Relaxed structures from a DFT study of a free-standing 0.76 nm thick (100) film of Rh (Fm-3m); 4 atomic layers, with 6.9 Cl atoms/nm² adsorbed in an ordered layer on the top face

They can include metastable forms, forms that only their symmetry keeps from distorting, and reference structures, such as a clean host or a free molecule. Many lattices were held, and may come from another functional.

A film (1 Cl and 8 Rh atoms), relaxed in PBEsol:
9
Lattice="2.6902 2.6902 0 -2.6902 2.6902 0 0 0 20.7" pbc="T T F"
Rh -1.34 1.502 7.629
Rh 1.363 1.502 7.629
Rh 0.012 0.164 9.428
Rh 0.011 2.842 9.428
Rh -1.327 1.501 11.317
Rh 1.353 1.501 11.316
Rh 0.013 0.188 13.17
Rh 0.013 2.814 13.166
Cl 0.039 4.187 15.031

A film (1 Cl and 8 Rh atoms), relaxed in PBEsol:
9
Lattice="2.6902 2.6902 0 -2.6902 2.6902 0 0 0 20.7" pbc="T T F"
Rh 1.335 1.352 7.574
Rh 1.335 4.042 7.59
Rh -0.01 2.697 9.374
Rh 2.681 2.697 9.374
Rh 1.335 4.042 11.236
Rh 1.335 1.352 11.302
Rh -0.01 2.697 13.123
Rh 2.681 2.697 13.123
Cl 1.335 1.352 14.67

A film (1 Cl and 8 Rh atoms), relaxed in r2SCAN:
9
Lattice="2.6902 2.6902 0 -2.6902 2.6902 0 0 0 20.7" pbc="T T F"
Rh 1.335 1.352 7.525
Rh 1.335 4.042 7.537
Rh -0.01 2.697 9.352
Rh 2.681 2.697 9.352
Rh 1.335 4.042 11.222
Rh 1.335 1.352 11.316
Rh -0.01 2.697 13.141
Rh 2.681 2.697 13.141
Cl 1.335 1.352 14.776

A film (1 Cl and 8 Rh atoms, net moment 1.6 μB), relaxed in r2SCAN:
9
Lattice="2.6902 2.6902 0 -2.6902 2.6902 0 0 0 20.7" pbc="T T F"
Rh 1.335 1.352 7.517
Rh 1.335 4.042 7.532
Rh -0.01 2.697 9.356
Rh 2.681 2.697 9.356
Rh 1.335 4.042 11.224
Rh 1.335 1.352 11.321
Rh -0.01 2.697 13.14
Rh 2.681 2.697 13.14
Cl 1.335 1.352 14.778

A film (1 Cl and 8 Rh atoms), relaxed in r2SCAN:
9
Lattice="2.6902 2.6902 0 -2.6902 2.6902 0 0 0 20.7" pbc="T T F"
Rh -1.303 3.967 7.572
Rh 1.402 3.967 7.572
Rh 0.049 2.63 9.401
Rh 0.049 5.303 9.401
Rh -1.293 3.967 11.303
Rh 1.391 3.967 11.303
Rh 0.049 2.661 13.188
Rh 0.049 5.272 13.188
Cl 0.049 1.276 15.078
